Relaxed crystal structures

Ta2ReSeS5 (Cm), relaxed in r2SCAN+rVV10:
{"group": "Cm", "cell": {"a": 5.671, "b": 9.78, "c": 6.464, "beta": 106.34}, "sites": [["Ta", "4b", 0, 0.168, 0], ["Re", "2a", 0.4916, 0, 0.9993], ["Se", "2a", 0.7341, 0, 0.7252], ["S", "2a", 0.8996, 0, 0.243], ["S", "4b", 0.2539, 0.1633, 0.7506], ["S", "4b", 0.4144, 0.1634, 0.2497]]}

Ta3S2 (Aem2), relaxed in r2SCAN+rVV10:
{"group": "Aem2", "cell": {"a": 7.479, "b": 17.24, "c": 5.622}, "sites": [["Ta", "4c", -0.0053, 0.25, 0.25], ["Ta", "4c", 0.3434, 0.25, 0.0162], ["Ta", "8d", 0.1047, 0.1079, 0.0015], ["Ta", "8d", 0.7194, 0.1667, -0.0054], ["S", "8d", 0.416, 0.1163, 0.1247], ["S", "8d", 0.8276, 0.0406, 0.1265]]}

TaS2 (R3m), relaxed in r2SCAN+rVV10:
{"group": "R3m", "cell": {"a": 3.327, "c": 18.449}, "sites": [["Ta", "3a", 0, 0, 0], ["S", "3a", 0, 0, 0.2491], ["S", "3a", 0, 0, 0.4178]]}

Ta2NbS2 (Aem2), relaxed in r2SCAN+rVV10:
{"group": "Aem2", "cell": {"a": 7.504, "b": 17.295, "c": 5.631}, "sites": [["Ta", "4c", -0.0045, 0.25, 0.25], ["Ta", "4c", 0.3427, 0.25, 0.017], ["Nb", "8d", 0.1055, 0.1073, 0.0008], ["Ta", "8d", 0.719, 0.1672, -0.0037], ["S", "8d", 0.4165, 0.1175, 0.1266], ["S", "8d", 0.8263, 0.0415, 0.1219]]}

Ta5NbS4 (Aem2), relaxed in r2SCAN+rVV10:
{"group": "Aem2", "cell": {"a": 7.483, "b": 17.254, "c": 5.627}, "sites": [["Nb", "4c", -0.0055, 0.25, 0.25], ["Ta", "4c", 0.3438, 0.25, 0.0172], ["Ta", "8d", 0.1049, 0.1075, 0.0022], ["Ta", "8d", 0.7188, 0.1666, -0.0047], ["S", "8d", 0.4157, 0.1163, 0.1253], ["S", "8d", 0.8274, 0.0406, 0.1272]]}

Ta5VS4 (Aem2), no spin, relaxed in r2SCAN+rVV10:
{"group": "Aem2", "cell": {"a": 7.413, "b": 17.147, "c": 5.518}, "sites": [["V", "4c", -0.0034, 0.25, 0.25], ["Ta", "4c", 0.3375, 0.25, 0.0159], ["Ta", "8d", 0.1034, 0.111, 0.008], ["Ta", "8d", 0.7253, 0.1685, 0.0025], ["S", "8d", 0.4163, 0.1169, 0.1307], ["S", "8d", 0.8272, 0.0409, 0.1318]]}

Ta5VS4 (Aem2), relaxed in r2SCAN+rVV10:
{"group": "Aem2", "cell": {"a": 7.425, "b": 17.154, "c": 5.62}, "sites": [["Ta", "4c", -0.0077, 0.25, 0.25], ["V", "4c", 0.3304, 0.25, 0.027], ["Ta", "8d", 0.1031, 0.1079, 0.0004], ["Ta", "8d", 0.7174, 0.1674, -0.0092], ["S", "8d", 0.4134, 0.1229, 0.117], ["S", "8d", 0.8239, 0.0404, 0.1274]]}

CuTaS2 (P63mc), relaxed in r2SCAN+rVV10:
{"group": "P6_3mc", "cell": {"a": 3.348, "c": 13.202}, "sites": [["Ta", "2b", "1/3", "2/3", 0.25], ["Cu", "2b", "1/3", "2/3", 0.0318], ["S", "2b", "1/3", "2/3", 0.6285], ["S", "2b", "1/3", "2/3", 0.8666]]}

AgTaS2 (P63mc), relaxed in r2SCAN+rVV10:
{"group": "P6_3mc", "cell": {"a": 3.324, "c": 14.912}, "sites": [["Ta", "2b", "1/3", "2/3", 0.25], ["Ag", "2b", "1/3", "2/3", 0.0154], ["S", "2b", "1/3", "2/3", 0.6441], ["S", "2b", "1/3", "2/3", 0.8533]]}

Ag2TaNbS4 (P3m1), relaxed in r2SCAN+rVV10:
{"group": "P3m1", "cell": {"a": 3.337, "c": 14.862}, "sites": [["Ta", "1b", "1/3", "2/3", 0.25], ["Nb", "1c", "2/3", "1/3", 0.7495], ["Ag", "1b", "1/3", "2/3", 0.0156], ["Ag", "1c", "2/3", "1/3", 0.5161], ["S", "1b", "1/3", "2/3", 0.643], ["S", "1b", "1/3", "2/3", 0.8535], ["S", "1c", "2/3", "1/3", 0.144], ["S", "1c", "2/3", "1/3", 0.3534]]}

Ag5Ta2Nb3S10 (R3m), relaxed in r2SCAN+rVV10:
{"group": "R3m", "cell": {"a": 3.341, "c": 111.305}, "sites": [["Nb", "3a", 0, 0, 0], ["Ta", "3a", 0, 0, 0.7334], ["Ta", "3a", 0, 0, 0.1334], ["Nb", "3a", 0, 0, 0.8667], ["Nb", "3a", 0, 0, 0.2666], ["Ag", "3a", 0, 0, 0.7022], ["Ag", "3a", 0, 0, 0.1022], ["Ag", "3a", 0, 0, 0.8356], ["Ag", "3a", 0, 0, 0.2355], ["Ag", "3a", 0, 0, 0.9689], ["S", "3a", 0, 0, 0.6525], ["S", "3a", 0, 0, 0.6805], ["S", "3a", 0, 0, 0.0526], ["S", "3a", 0, 0, 0.0805], ["S", "3a", 0, 0, 0.786], ["S", "3a", 0, 0, 0.8139], ["S", "3a", 0, 0, 0.1858], ["S", "3a", 0, 0, 0.2139], ["S", "3a", 0, 0, 0.9191], ["S", "3a", 0, 0, 0.9472]]}
